Relaxed crystal structures

Cs3YTe3 (C2/m), relaxed in r2SCAN:
{"group": "C2/m", "cell": {"a": 10.475, "b": 15.871, "c": 9.318, "beta": 101.29}, "sites": [["Cs", "4g", 0, 0.1764, 0], ["Cs", "4h", 0, 0.2487, 0.5], ["Cs", "4i", 0.387, 0, 0.1363], ["Y", "4i", 0.173, 0, 0.6437], ["Te", "4i", 0.102, 0, 0.3168], ["Te", "8j", 0.1966, 0.351, 0.2227]]}

Sr2YAg5S6 (C2/m), relaxed in r2SCAN:
{"group": "C2/m", "cell": {"a": 13.718, "b": 4.049, "c": 11.225, "beta": 96.67}, "sites": [["Ag", "2a", 0, 0, 0], ["Ag", "4i", 0.012, 0, 0.251], ["Ag", "4i", 0.3477, 0, 0.0414], ["Sr", "4i", 0.2571, 0, 0.6952], ["Y", "2d", 0, 0.5, 0.5], ["S", "4i", 0.1289, 0, 0.4505], ["S", "4i", 0.1578, 0, 0.1136], ["S", "4i", 0.3996, 0, 0.271]]}

YAg3Te3 (R-3), relaxed in r2SCAN:
{"group": "R-3", "cell": {"a": 7.808, "c": 22.138}, "sites": [["Ag", "18f", 0.0014, 0.3552, 0.3696], ["Y", "6c", 0, 0, 0.1662], ["Te", "18f", -0.0016, 0.3238, 0.574]]}

Y2Sc2Ge2O (I4/mmm), relaxed in r2SCAN:
{"group": "I4/mmm", "cell": {"a": 4.225, "c": 15.534}, "sites": [["Y", "4e", 0, 0, 0.1741], ["Sc", "4c", 0, 0.5, 0], ["Ge", "4e", 0, 0, 0.37], ["O", "2a", 0, 0, 0]]}

YZn3P3 (Cmcm), no spin, relaxed in r2SCAN:
{"group": "Cmcm", "cell": {"a": 3.974, "b": 6.875, "c": 19.784}, "sites": [["Y", "4a", 0, 0, 0], ["Zn", "4c", 0, 0.3531, 0.25], ["Zn", "8f", 0, 0.6653, 0.1291], ["P", "4c", 0, 0.6876, 0.25], ["P", "8f", 0, 0.3328, 0.0848]]}
